Relaxed structures from a DFT study of these cases:
- the reaction O-H* + SiMe3(OMe) → O-SiMe3* + MeOH (SiMe3(OMe) = methoxytrimethylsilane) on methylated amorphous SiO2 (a model of SiOCH), with 2.8 Si-CH3 and 1.4 OH per nm²
- methoxytrimethylsilane adsorbed on methylated amorphous SiO2 (a model of SiOCH), with 2.8 Si-CH3 and 1.4 OH per nm²

They can include metastable forms and reference structures, such as a clean host or a free molecule. Learned potentials proposed many of the starting structures, and made any amorphous part.

A slab (C8H32O57Si30), relaxed in r2SCAN+rVV10 with the first 34 atoms held:
127
Lattice="12.0481 0 0 -0.1842 12.0409 0 0 0 32.5" pbc="T T F"
H 6.495 8.504 6
H 1.397 2.37 6.221
H 5.891 4.253 6.189
H 11.44 11.547 6.236
O 0.269 11.59 6.618
O 0.771 2.226 6.933
O 8.161 3.645 7.092
H 10.634 4.226 7.212
Si 6.606 3.958 7.436
Si 6.571 8.685 7.449
Si 0.771 0.764 7.654
O 7.192 10.182 7.744
H 2.94 4.14 7.884
Si 9.444 3.98 8.027
O 5.941 2.668 8.148
O 7.549 7.546 8.092
O 5.076 8.57 8.086
O 2.237 0.405 8.21
O 6.488 5.182 8.481
O 9.145 0.083 8.704
O 11.695 0.874 8.784
O 9.067 5.368 8.81
O 3.884 10.753 8.875
O 9.703 2.679 8.951
Si 7.654 6.183 8.968
Si 7.948 10.878 9
Si 3.326 0.06 9.346
Si 10.2 1.178 9.301
Si 4.285 9.267 9.312
O 8.806 9.659 9.647
O 2.968 8.441 9.835
O 6.863 11.426 10.101
O 5.329 9.28 10.562
O 2.308 11.819 10.685
Si 3.016 4.3 9.33
O 3.018 5.894 9.468
O 4.474 1.163 9.662
Si 5.366 2.514 9.67
O 4.381 3.743 9.991
O 1.798 3.604 10.146
O 7.306 6.464 10.516
Si 2.85 7.024 10.58
O 6.536 2.63 10.808
O 10.32 1.084 10.903
Si 9.2 9.485 11.215
O 1.405 6.788 11.283
O 11.722 3.255 11.534
O 10.674 10.035 11.493
O 4.131 7.036 11.587
Si 1.292 3.314 11.659
O 9.019 7.97 11.719
Si 7.089 11.469 11.714
Si 10.466 2.326 11.932
O 9.04 3.153 11.877
Si 4.969 8.403 11.92
Si 7.575 2.414 12.038
Si 7.675 7.092 11.951
Si 2.002 0.294 12.13
O 7.928 0.849 12.061
O 8.169 10.351 12.099
O 1.965 1.929 12.204
O 0.313 11.835 12.33
O 6.409 7.963 12.518
O 1.675 4.57 12.642
Si 1.15 6.119 12.746
O 5.858 11.273 12.744
Si 11.432 10.613 12.796
O 3.984 9.254 12.874
O 8.008 5.963 13.032
O 11.689 6.132 13.348
O 0.277 9.36 13.291
O 2.735 11.617 13.257
O 10.767 1.813 13.418
O 7.06 2.762 13.537
H 9.216 3.881 13.74
O 1.926 7.163 13.736
O 10.421 11.249 13.908
Si 3.349 10.283 13.959
Si 1.134 8.472 14.341
Si 5.959 11.255 14.408
Si 10.325 0.712 14.528
O 9.166 4.27 14.624
Si 8.499 5.763 14.573
H 7.053 9.121 14.711
H 8.268 10.393 14.728
O 8.766 1.015 14.82
H 3.561 1.886 14.831
O 6.214 0.736 14.931
Si 7.376 1.87 14.906
Si 11.3 6.474 14.933
O 2.273 9.481 14.879
H 1.987 2.686 14.956
O 9.708 6.796 14.968
O 4.522 10.728 14.954
C 7.263 10.136 15.052
H 6.223 5.438 15.405
O 0.061 7.848 15.382
C 2.895 2.426 15.508
H 11.441 4.151 15.734
C 7.082 6.037 15.712
H 6.788 7.088 15.67
H 3.387 3.362 15.787
O 11.122 0.92 15.9
H 0.009 0.631 16.003
H 0.895 5.05 16.031
C 11.852 5.113 16.041
H 7.231 10.146 16.145
O 1.569 0.132 16.453
C 7.235 2.769 16.499
H 6.314 3.349 16.555
H 8.084 3.416 16.698
H 7.324 5.8 16.748
H 0.342 10.451 16.847
Si 2.499 1.418 17.013
H 11.546 5.306 17.072
H 4.594 0.121 17.155
H 7.191 2.003 17.278
C 1.118 11.06 17.311
H 2.015 10.452 17.434
C 4.028 0.755 17.841
H 0.521 2.695 17.766
H 4.676 1.581 18.144
C 1.464 2.388 18.225
H 0.76 11.392 18.291
H 1.989 3.29 18.551
H 3.794 0.177 18.738
H 1.229 1.806 19.119

A slab (C8H32O57Si30), relaxed in r2SCAN+rVV10 with the first 34 atoms held:
127
Lattice="12.0481 0 0 -0.1842 12.0409 0 0 0 32.5" pbc="T T F"
H 6.495 8.504 6
H 1.397 2.37 6.221
H 5.891 4.253 6.189
H 11.44 11.547 6.236
O 0.269 11.59 6.618
O 0.771 2.226 6.933
O 8.161 3.645 7.092
H 10.634 4.226 7.212
Si 6.606 3.958 7.436
Si 6.571 8.685 7.449
Si 0.771 0.764 7.654
O 7.192 10.182 7.744
H 2.94 4.14 7.884
Si 9.444 3.98 8.027
O 5.941 2.668 8.148
O 7.549 7.546 8.092
O 5.076 8.57 8.086
O 2.237 0.405 8.21
O 6.488 5.182 8.481
O 9.145 0.083 8.704
O 11.695 0.874 8.784
O 9.067 5.368 8.81
O 3.884 10.753 8.875
O 9.703 2.679 8.951
Si 7.654 6.183 8.968
Si 7.948 10.878 9
Si 3.326 0.06 9.346
Si 10.2 1.178 9.301
Si 4.285 9.267 9.312
O 8.806 9.659 9.647
O 2.968 8.441 9.835
O 6.863 11.426 10.101
O 5.329 9.28 10.562
O 2.308 11.819 10.685
Si 3.014 4.299 9.33
O 3.017 5.894 9.468
O 4.474 1.163 9.662
Si 5.366 2.515 9.669
O 4.38 3.743 9.991
O 1.796 3.603 10.146
O 7.307 6.464 10.517
Si 2.85 7.023 10.58
O 6.537 2.632 10.807
O 10.321 1.085 10.903
Si 9.201 9.485 11.215
O 1.407 6.788 11.286
O 11.724 3.255 11.541
O 10.676 10.034 11.491
O 4.134 7.035 11.586
Si 1.295 3.313 11.66
O 9.019 7.971 11.72
Si 7.09 11.47 11.714
Si 10.466 2.325 11.934
O 9.041 3.154 11.876
Si 4.969 8.403 11.919
Si 7.576 2.416 12.036
Si 7.676 7.093 11.952
Si 2.004 0.293 12.131
O 7.927 0.85 12.061
O 8.172 10.353 12.098
O 1.967 1.927 12.203
O 0.315 11.833 12.334
O 6.409 7.965 12.518
O 1.683 4.57 12.641
Si 1.156 6.117 12.748
O 5.858 11.271 12.742
Si 11.431 10.611 12.797
O 3.982 9.253 12.872
O 8.005 5.967 13.036
O 0.274 9.357 13.294
O 2.739 11.617 13.257
O 10.763 1.811 13.421
O 11.697 6.124 13.355
O 7.06 2.766 13.534
H 9.215 3.885 13.745
O 1.931 7.164 13.737
O 10.415 11.247 13.904
Si 3.351 10.282 13.958
Si 1.137 8.472 14.343
Si 5.96 11.255 14.406
Si 10.317 0.708 14.527
O 9.165 4.276 14.628
Si 8.504 5.771 14.576
H 7.053 9.125 14.715
H 8.271 10.394 14.715
O 8.759 1.017 14.82
H 3.419 1.85 14.803
O 6.207 0.738 14.925
Si 7.369 1.871 14.904
Si 11.306 6.473 14.936
O 2.272 9.484 14.88
H 1.838 2.625 14.975
O 9.716 6.803 14.962
C 7.268 10.141 15.049
O 4.525 10.724 14.953
H 6.233 5.473 15.435
O 0.068 7.846 15.386
C 2.768 2.386 15.497
H 3.254 3.333 15.747
C 7.105 6.057 15.731
H 6.828 7.113 15.703
H 11.431 4.154 15.752
O 11.112 0.908 15.903
H 12.036 0.587 16.016
H 0.886 5.049 16.058
C 11.842 5.116 16.057
H 7.245 10.157 16.142
O 1.533 0.076 16.484
C 7.221 2.774 16.494
H 6.299 3.355 16.539
H 8.068 3.422 16.695
H 7.362 5.809 16.761
H 0.323 10.39 16.899
Si 2.438 1.387 17.022
H 4.592 0.182 17.126
H 11.526 5.317 17.083
H 7.17 2.012 17.276
C 1.096 11.01 17.352
H 2 10.41 17.474
C 4 0.774 17.826
H 0.449 2.631 17.796
H 4.61 1.621 18.15
C 1.403 2.343 18.243
H 0.742 11.347 18.332
H 1.917 3.255 18.556
H 3.793 0.165 18.71
H 1.19 1.764 19.145

A slab (C8H32O57Si30), relaxed in r2SCAN+rVV10 with the first 34 atoms held:
127
Lattice="12.0481 0 0 -0.1842 12.0409 0 0 0 32.5" pbc="T T F"
H 6.495 8.504 6
H 1.397 2.37 6.221
H 5.891 4.253 6.189
H 11.44 11.547 6.236
O 0.269 11.59 6.618
O 0.771 2.226 6.933
O 8.161 3.645 7.092
H 10.634 4.226 7.212
Si 6.606 3.958 7.436
Si 6.571 8.685 7.449
Si 0.771 0.764 7.654
O 7.192 10.182 7.744
H 2.94 4.14 7.884
Si 9.444 3.98 8.027
O 5.941 2.668 8.148
O 7.549 7.546 8.092
O 5.076 8.57 8.086
O 2.237 0.405 8.21
O 6.488 5.182 8.481
O 9.145 0.083 8.704
O 11.695 0.874 8.784
O 9.067 5.368 8.81
O 3.884 10.753 8.875
O 9.703 2.679 8.951
Si 7.654 6.183 8.968
Si 7.948 10.878 9
Si 3.326 0.06 9.346
Si 10.2 1.178 9.301
Si 4.285 9.267 9.312
O 8.806 9.659 9.647
O 2.968 8.441 9.835
O 6.863 11.426 10.101
O 5.329 9.28 10.562
O 2.308 11.819 10.685
Si 3.018 4.301 9.33
O 3.013 5.894 9.484
O 4.473 1.165 9.663
Si 5.371 2.514 9.675
O 4.383 3.744 9.993
O 1.798 3.602 10.14
O 7.294 6.466 10.514
Si 2.843 7.03 10.59
O 6.527 2.632 10.831
O 10.332 1.079 10.899
Si 9.198 9.473 11.213
O 1.399 6.808 11.297
O 11.716 3.259 11.523
O 10.683 10.007 11.467
Si 1.282 3.32 11.649
O 4.121 7.045 11.603
O 9.008 7.96 11.72
Si 7.099 11.47 11.717
Si 10.467 2.324 11.922
O 9.049 3.157 11.858
Si 4.96 8.415 11.924
O 7.962 0.845 12.024
Si 7.594 2.404 12.041
Si 7.655 7.095 11.951
Si 2 0.303 12.124
O 8.175 10.346 12.098
O 1.96 1.939 12.205
O 0.311 11.837 12.304
O 6.399 7.979 12.518
O 1.65 4.581 12.632
Si 1.136 6.132 12.756
Si 11.457 10.588 12.757
O 5.88 11.307 12.766
O 3.978 9.279 12.868
O 7.941 5.963 13.041
O 0.333 9.35 13.228
H 4.049 3.555 13.251
O 2.72 11.639 13.27
O 10.777 1.797 13.404
O 11.68 6.146 13.36
O 7.136 2.722 13.561
H 5.452 4.594 13.563
H 9.207 3.935 13.7
O 1.93 7.156 13.759
O 10.448 11.205 13.877
C 4.512 4.228 13.978
Si 3.352 10.304 13.962
H 3.848 5.084 14.139
Si 1.145 8.488 14.336
Si 5.971 11.266 14.436
Si 10.338 0.663 14.48
O 9.211 4.33 14.582
Si 8.488 5.796 14.571
H 7.001 9.096 14.704
H 8.254 10.33 14.741
O 8.78 0.893 14.775
H 1.658 3.08 14.848
Si 7.437 1.834 14.936
Si 11.257 6.536 14.926
O 9.671 6.88 14.904
O 2.27 9.506 14.882
O 6.248 0.733 15
O 4.518 10.757 14.955
C 7.242 10.098 15.061
O 4.788 3.536 15.189
H 2.345 1.527 15.366
O 0.038 7.901 15.356
H 6.309 5.346 15.621
C 2.099 2.544 15.691
H 6.759 7.057 15.712
H 0.043 1.121 15.789
C 7.137 6.034 15.789
O 11.161 0.884 15.855
H 11.28 4.26 15.868
H 0.773 5.106 16.115
C 11.736 5.218 16.112
H 7.21 10.09 16.153
H 2.961 5.77 16.308
Si 3.642 3.362 16.372
H 1.355 2.498 16.493
C 7.577 2.714 16.536
H 8.571 3.142 16.653
H 6.827 3.488 16.66
H 7.504 5.895 16.808
C 3.272 5.054 17.073
H 11.439 5.504 17.125
H 4.747 1.336 17.224
H 7.429 1.963 17.316
H 4.174 5.456 17.543
C 4.352 2.248 17.676
H 2.49 5.022 17.836
H 5.15 2.723 18.247
H 3.566 1.962 18.381

A slab (C8H32O57Si30), relaxed in r2SCAN+rVV10 with the first 34 atoms held:
127
Lattice="12.0481 0 0 -0.1842 12.0409 0 0 0 32.5" pbc="T T F"
H 6.495 8.504 6
H 1.397 2.37 6.221
H 5.891 4.253 6.189
H 11.44 11.547 6.236
O 0.269 11.59 6.618
O 0.771 2.226 6.933
O 8.161 3.645 7.092
H 10.634 4.226 7.212
Si 6.606 3.958 7.436
Si 6.571 8.685 7.449
Si 0.771 0.764 7.654
O 7.192 10.182 7.744
H 2.94 4.14 7.884
Si 9.444 3.98 8.027
O 5.941 2.668 8.148
O 7.549 7.546 8.092
O 5.076 8.57 8.086
O 2.237 0.405 8.21
O 6.488 5.182 8.481
O 9.145 0.083 8.704
O 11.695 0.874 8.784
O 9.067 5.368 8.81
O 3.884 10.753 8.875
O 9.703 2.679 8.951
Si 7.654 6.183 8.968
Si 7.948 10.878 9
Si 3.326 0.06 9.346
Si 10.2 1.178 9.301
Si 4.285 9.267 9.312
O 8.806 9.659 9.647
O 2.968 8.441 9.835
O 6.863 11.426 10.101
O 5.329 9.28 10.562
O 2.308 11.819 10.685
Si 3.017 4.3 9.329
O 3.02 5.895 9.465
O 4.473 1.163 9.663
Si 5.367 2.514 9.67
O 4.381 3.743 9.991
O 1.799 3.605 10.147
O 7.308 6.463 10.517
Si 2.851 7.023 10.579
O 6.536 2.63 10.808
O 10.324 1.086 10.903
Si 9.201 9.485 11.215
O 1.408 6.783 11.284
O 11.725 3.257 11.54
O 10.675 10.037 11.491
O 4.134 7.034 11.585
Si 1.295 3.316 11.66
O 9.02 7.971 11.719
Si 7.091 11.47 11.714
Si 10.465 2.328 11.932
O 9.04 3.155 11.873
Si 4.969 8.402 11.919
Si 7.577 2.414 12.037
Si 7.677 7.093 11.953
Si 2.003 0.293 12.129
O 7.933 0.849 12.059
O 8.169 10.351 12.098
O 1.968 1.929 12.206
O 0.314 11.836 12.338
O 6.409 7.964 12.518
O 1.685 4.569 12.646
Si 1.156 6.119 12.749
O 5.859 11.277 12.744
Si 11.427 10.615 12.799
O 3.98 9.251 12.871
O 8.007 5.967 13.038
O 0.269 9.361 13.297
O 2.739 11.617 13.254
O 10.761 1.817 13.42
O 11.697 6.123 13.355
O 7.063 2.762 13.535
O 1.929 7.172 13.733
H 9.215 3.884 13.75
O 10.408 11.254 13.899
Si 3.349 10.282 13.956
Si 1.132 8.477 14.346
Si 5.959 11.261 14.409
Si 10.317 0.713 14.528
O 9.155 4.272 14.634
Si 8.502 5.77 14.579
H 7.046 9.129 14.722
H 8.269 10.395 14.72
O 8.758 1.011 14.826
H 1.874 2.148 14.799
O 6.203 0.744 14.93
Si 7.372 1.871 14.908
Si 11.308 6.469 14.938
O 2.268 9.491 14.882
O 4.523 10.725 14.948
O 9.718 6.796 14.966
C 7.265 10.146 15.054
H 3.426 1.474 15.34
H 6.217 5.508 15.421
O 0.068 7.841 15.386
C 2.425 1.772 15.661
C 7.102 6.066 15.732
H 6.849 7.128 15.722
H 11.438 4.146 15.755
H 0.047 0.775 15.938
O 11.121 0.916 15.898
H 0.897 5.043 16.034
C 11.854 5.109 16.051
H 7.241 10.165 16.147
O 1.72 0.648 16.192
H 2.504 2.579 16.397
C 7.227 2.778 16.496
H 6.338 3.409 16.522
H 8.102 3.382 16.718
H 7.347 5.793 16.758
H 11.556 5.311 17.083
H 7.118 2.021 17.277
H 1.192 9.856 17.319
H 4 11.137 17.378
H 11.811 10.825 17.702
Si 1.99 0.16 17.777
H 4.39 0.789 17.827
C 0.81 10.649 17.963
C 3.628 11.925 18.035
H 0.306 1.712 18.703
H 1.916 2.435 18.8
C 1.359 1.502 18.909
H 0.84 10.288 18.994
H 3.83 11.637 19.069
H 1.443 1.197 19.955

A slab (C8H32O57Si30), relaxed in r2SCAN+rVV10 with the first 34 atoms held:
127
Lattice="12.0481 0 0 -0.1842 12.0409 0 0 0 32.5" pbc="T T F"
H 6.495 8.504 6
H 1.397 2.37 6.221
H 5.891 4.253 6.189
H 11.44 11.547 6.236
O 0.269 11.59 6.618
O 0.771 2.226 6.933
O 8.161 3.645 7.092
H 10.634 4.226 7.212
Si 6.606 3.958 7.436
Si 6.571 8.685 7.449
Si 0.771 0.764 7.654
O 7.192 10.182 7.744
H 2.94 4.14 7.884
Si 9.444 3.98 8.027
O 5.941 2.668 8.148
O 7.549 7.546 8.092
O 5.076 8.57 8.086
O 2.237 0.405 8.21
O 6.488 5.182 8.481
O 9.145 0.083 8.704
O 11.695 0.874 8.784
O 9.067 5.368 8.81
O 3.884 10.753 8.875
O 9.703 2.679 8.951
Si 7.654 6.183 8.968
Si 7.948 10.878 9
Si 3.326 0.06 9.346
Si 10.2 1.178 9.301
Si 4.285 9.267 9.312
O 8.806 9.659 9.647
O 2.968 8.441 9.835
O 6.863 11.426 10.101
O 5.329 9.28 10.562
O 2.308 11.819 10.685
Si 3.017 4.3 9.33
O 3.009 5.893 9.486
O 4.473 1.165 9.664
Si 5.371 2.515 9.675
O 4.383 3.745 9.993
O 1.798 3.597 10.139
O 7.294 6.467 10.514
Si 2.842 7.03 10.59
O 6.527 2.634 10.831
O 10.332 1.079 10.899
Si 9.198 9.473 11.212
O 1.398 6.81 11.299
O 11.717 3.259 11.525
O 10.683 10.005 11.467
Si 1.283 3.319 11.649
O 4.121 7.044 11.602
O 9.007 7.959 11.721
Si 7.099 11.47 11.717
Si 10.468 2.322 11.924
O 9.05 3.156 11.862
Si 4.96 8.415 11.924
O 7.962 0.845 12.023
Si 7.593 2.404 12.042
Si 7.654 7.095 11.952
Si 2 0.301 12.125
O 8.176 10.346 12.098
O 1.959 1.938 12.206
O 0.312 11.832 12.305
O 6.398 7.98 12.518
O 1.653 4.58 12.63
Si 1.139 6.131 12.757
Si 11.458 10.584 12.758
O 5.88 11.306 12.767
O 3.977 9.279 12.867
O 7.94 5.962 13.041
O 0.333 9.346 13.228
H 4.069 3.542 13.251
O 2.721 11.639 13.271
O 10.78 1.792 13.404
O 11.683 6.143 13.362
O 7.132 2.721 13.561
H 5.446 4.61 13.579
H 9.21 3.939 13.69
O 1.932 7.154 13.761
O 10.45 11.201 13.879
C 4.511 4.222 13.984
Si 3.352 10.303 13.963
H 3.827 5.063 14.141
Si 1.146 8.485 14.338
Si 5.971 11.265 14.437
Si 10.337 0.66 14.481
O 9.215 4.329 14.575
Si 8.489 5.794 14.569
H 6.986 9.091 14.732
H 8.251 10.314 14.719
O 8.778 0.892 14.769
Si 7.437 1.833 14.936
H 1.655 3.095 14.86
Si 11.257 6.534 14.927
O 9.672 6.879 14.901
O 2.27 9.506 14.883
O 6.248 0.732 15.001
O 4.518 10.754 14.955
C 7.243 10.099 15.062
O 4.788 3.531 15.196
H 2.339 1.535 15.36
O 0.04 7.897 15.358
H 6.315 5.336 15.623
C 2.096 2.549 15.695
H 6.757 7.047 15.716
H 0.04 1.096 15.8
H 11.304 4.25 15.844
C 7.141 6.027 15.791
O 11.153 0.882 15.859
C 11.727 5.215 16.117
H 0.765 5.128 16.163
H 7.232 10.114 16.155
H 2.959 5.765 16.327
Si 3.642 3.357 16.379
H 1.353 2.498 16.498
C 7.584 2.712 16.536
H 8.576 3.147 16.645
H 6.83 3.48 16.669
H 7.509 5.888 16.809
C 3.279 5.048 17.088
H 11.381 5.479 17.12
H 4.74 1.322 17.222
H 7.449 1.959 17.316
H 4.186 5.45 17.547
C 4.351 2.235 17.678
H 2.506 5.013 17.859
H 5.156 2.704 18.246
H 3.568 1.951 18.386

A slab (C8H32O57Si30), relaxed in r2SCAN+rVV10 with the first 34 atoms held:
127
Lattice="12.0481 0 0 -0.1842 12.0409 0 0 0 32.5" pbc="T T F"
H 6.495 8.504 6
H 1.397 2.37 6.221
H 5.891 4.253 6.189
H 11.44 11.547 6.236
O 0.269 11.59 6.618
O 0.771 2.226 6.933
O 8.161 3.645 7.092
H 10.634 4.226 7.212
Si 6.606 3.958 7.436
Si 6.571 8.685 7.449
Si 0.771 0.764 7.654
O 7.192 10.182 7.744
H 2.94 4.14 7.884
Si 9.444 3.98 8.027
O 5.941 2.668 8.148
O 7.549 7.546 8.092
O 5.076 8.57 8.086
O 2.237 0.405 8.21
O 6.488 5.182 8.481
O 9.145 0.083 8.704
O 11.695 0.874 8.784
O 9.067 5.368 8.81
O 3.884 10.753 8.875
O 9.703 2.679 8.951
Si 7.654 6.183 8.968
Si 7.948 10.878 9
Si 3.326 0.06 9.346
Si 10.2 1.178 9.301
Si 4.285 9.267 9.312
O 8.806 9.659 9.647
O 2.968 8.441 9.835
O 6.863 11.426 10.101
O 5.329 9.28 10.562
O 2.308 11.819 10.685
Si 3.016 4.301 9.329
O 3.021 5.896 9.466
O 4.474 1.163 9.663
Si 5.367 2.514 9.67
O 4.38 3.742 9.991
O 1.797 3.609 10.147
O 7.308 6.465 10.516
Si 2.852 7.023 10.58
O 6.536 2.631 10.809
O 10.323 1.085 10.904
Si 9.203 9.485 11.214
O 1.409 6.784 11.286
O 11.725 3.255 11.543
O 10.678 10.037 11.487
O 4.135 7.034 11.586
Si 1.295 3.317 11.66
O 9.021 7.971 11.72
Si 7.091 11.469 11.714
Si 10.466 2.326 11.934
O 9.041 3.154 11.873
Si 4.97 8.403 11.92
Si 7.576 2.415 12.038
Si 7.677 7.094 11.952
Si 2.005 0.294 12.13
O 7.929 0.85 12.061
O 8.173 10.352 12.097
O 1.97 1.93 12.202
O 0.316 11.836 12.34
O 6.41 7.966 12.519
O 1.683 4.569 12.649
O 5.86 11.269 12.742
Si 1.156 6.12 12.752
Si 11.429 10.613 12.796
O 3.979 9.251 12.871
O 8.006 5.965 13.034
O 0.268 9.358 13.294
O 2.743 11.621 13.254
O 10.761 1.814 13.422
O 11.696 6.124 13.355
O 7.065 2.764 13.537
H 9.219 3.881 13.743
O 1.928 7.172 13.738
O 10.405 11.25 13.894
Si 3.35 10.283 13.956
Si 1.13 8.477 14.347
Si 5.959 11.259 14.407
Si 10.315 0.708 14.527
O 9.168 4.272 14.626
Si 8.503 5.765 14.575
H 8.264 10.373 14.678
O 8.755 1.004 14.825
H 1.644 2.332 14.798
H 7.026 9.127 14.783
O 6.198 0.744 14.923
Si 7.37 1.868 14.907
Si 11.303 6.472 14.938
O 2.265 9.495 14.88
O 9.712 6.798 14.963
O 4.525 10.721 14.951
H 3.279 1.699 15.103
C 7.27 10.154 15.059
H 6.232 5.449 15.428
O 0.064 7.844 15.386
C 2.321 1.952 15.564
H 11.454 4.146 15.739
C 7.097 6.043 15.725
H 6.808 7.096 15.691
H 0.047 0.803 15.933
O 11.116 0.903 15.9
O 1.734 0.787 16.149
H 0.892 5.067 16.059
C 11.847 5.112 16.053
H 7.287 10.225 16.149
H 2.475 2.742 16.307
C 7.228 2.766 16.5
H 6.306 3.347 16.554
H 8.075 3.414 16.7
H 7.353 5.803 16.757
H 11.522 5.301 17.078
H 7.182 2.001 17.28
H 4.223 11.709 17.267
H 1.668 9.991 17.393
Si 2.093 0.38 17.739
H 0.098 10.755 17.669
H 4.377 1.356 17.779
C 3.941 0.371 17.96
C 1.146 10.749 17.979
H 0.215 1.673 18.685
H 1.681 2.658 18.663
C 1.295 1.652 18.847
H 4.205 0.076 18.979
H 1.181 10.452 19.03
H 1.474 1.423 19.9

A slab (C7H28O56Si30), relaxed in r2SCAN+rVV10 with the first 34 atoms held:
121
Lattice="12.0481 0 0 -0.1842 12.0409 0 0 0 32.5" pbc="T T F"
H 6.495 8.504 6
H 1.397 2.37 6.221
H 5.891 4.253 6.189
H 11.44 11.547 6.236
O 0.269 11.591 6.618
O 0.771 2.226 6.933
O 8.161 3.645 7.092
H 10.633 4.226 7.212
Si 6.606 3.958 7.436
Si 6.571 8.685 7.449
Si 0.771 0.764 7.654
O 7.192 10.182 7.744
H 2.94 4.14 7.884
Si 9.444 3.98 8.027
O 5.941 2.668 8.148
O 7.549 7.546 8.092
O 5.076 8.57 8.086
O 2.237 0.405 8.21
O 6.488 5.182 8.481
O 9.145 0.083 8.704
O 11.695 0.874 8.784
O 9.067 5.368 8.81
O 3.884 10.753 8.875
O 9.703 2.679 8.951
Si 7.654 6.183 8.968
Si 7.948 10.878 9.001
Si 3.326 0.06 9.347
Si 10.2 1.178 9.301
Si 4.285 9.267 9.312
O 8.806 9.659 9.647
O 2.968 8.441 9.835
O 6.863 11.426 10.101
O 5.329 9.28 10.562
O 2.308 11.819 10.685
Si 3.017 4.298 9.33
O 3.012 5.893 9.467
O 4.472 1.164 9.661
Si 5.366 2.514 9.669
O 4.386 3.746 9.989
O 1.805 3.596 10.148
O 7.306 6.461 10.517
Si 2.848 7.023 10.579
O 6.535 2.623 10.809
O 10.325 1.089 10.903
Si 9.201 9.481 11.214
O 1.404 6.792 11.285
O 11.726 3.266 11.532
O 10.677 10.03 11.487
O 4.133 7.032 11.583
Si 1.298 3.315 11.663
O 9.019 7.967 11.718
Si 7.092 11.468 11.715
Si 10.465 2.341 11.92
O 9.037 3.16 11.862
Si 4.968 8.4 11.917
Si 7.579 2.411 12.035
Si 7.675 7.09 11.952
Si 2.003 0.293 12.133
O 7.937 0.846 12.064
O 8.171 10.348 12.097
O 1.962 1.928 12.212
O 0.313 11.83 12.335
O 6.408 7.962 12.517
O 1.687 4.575 12.639
Si 1.156 6.121 12.749
O 5.861 11.272 12.743
Si 11.425 10.612 12.794
O 3.978 9.249 12.868
O 8.005 5.964 13.036
O 0.255 9.36 13.312
O 2.733 11.614 13.261
O 10.757 1.834 13.411
O 11.696 6.12 13.355
O 7.074 2.758 13.537
O 1.927 7.175 13.734
H 9.213 3.884 13.759
O 10.39 11.256 13.882
Si 3.353 10.279 13.956
Si 1.13 8.475 14.353
Si 5.962 11.249 14.408
Si 10.329 0.72 14.501
O 9.154 4.276 14.64
Si 8.498 5.774 14.579
H 7.086 9.123 14.669
H 8.279 10.412 14.747
O 8.78 1.024 14.85
O 6.228 0.728 14.932
Si 7.377 1.869 14.91
Si 11.303 6.465 14.936
O 2.266 9.494 14.881
O 4.529 10.715 14.948
O 9.714 6.802 14.961
C 7.272 10.13 15.045
H 6.22 5.493 15.429
O 0.067 7.832 15.391
H 11.451 4.137 15.722
C 7.095 6.071 15.727
H 6.825 7.128 15.696
O 11.252 0.909 15.789
H 0.875 5.057 16.09
C 11.832 5.102 16.054
H 7.215 10.106 16.136
C 7.206 2.784 16.492
H 6.297 3.385 16.506
H 8.059 3.421 16.711
H 7.344 5.822 16.759
H 0.878 10.666 16.836
H 11.266 10.072 16.866
H 11.478 5.284 17.072
H 7.114 2.033 17.28
Si 11.535 0.458 17.355
H 1.666 1.61 17.403
C -0.078 10.748 17.358
H 8.986 11.977 17.874
C 0.763 1.635 18.018
H 0.389 2.661 18.02
C 9.931 0.6 18.293
H 9.542 1.62 18.251
H 0.072 10.381 18.377
H 1.048 1.377 19.041
H 10.06 0.334 19.345
